Relaxed crystal structures

Ni5Pd2 (Ibam), relaxed in r2SCAN:
{"group": "Ibam", "cell": {"a": 6.273, "b": 10.77, "c": 5.045}, "sites": [["Ni", "4a", 0, 0, 0.25], ["Ni", "8g", 0, 0.2236, 0.25], ["Ni", "8j", 0.2255, 0.3678, 0], ["Pd", "8j", 0.1838, 0.6015, 0]]}

NiPdGe (P4/nmm), relaxed in r2SCAN:
{"group": "P4/nmm", "origin": 2, "cell": {"a": 3.609, "c": 6.214}, "sites": [["Ni", "2a", 0.75, 0.25, 0], ["Pd", "2c", 0.25, 0.25, 0.3604], ["Ge", "2c", 0.25, 0.25, 0.7561]]}

NiPdGe2 (Pmc21), relaxed in r2SCAN:
{"group": "Pmc2_1", "cell": {"a": 3.486, "b": 6.07, "c": 5.558}, "sites": [["Ni", "2a", 0, 0.0535, 0], ["Pd", "2b", 0.5, 0.4357, 0.0059], ["Ge", "2a", 0, 0.3111, 0.3204], ["Ge", "2b", 0.5, 0.1481, 0.6949]]}

PrMg2Ni8Pd (R-3m), relaxed in r2SCAN:
{"group": "R-3m", "cell": {"a": 4.879, "c": 24.196}, "sites": [["Pr", "3a", 0, 0, 0], ["Mg", "6c", 0, 0, 0.1437], ["Ni", "6c", 0, 0, 0.334], ["Ni", "18h", 0.1639, 0.8361, 0.2517], ["Pd", "3b", 0, 0, 0.5]]}

LaNi3PdGa (P2/m), relaxed in r2SCAN:
{"group": "P2/m", "cell": {"a": 4.89, "b": 4.072, "c": 5.199, "beta": 116.21}, "sites": [["La", "1a", 0, 0, 0], ["Ni", "1f", 0, 0.5, 0.5], ["Ni", "2m", 0.3019, 0, 0.6217], ["Pd", "1e", 0.5, 0.5, 0], ["Ga", "1h", 0.5, 0.5, 0.5]]}
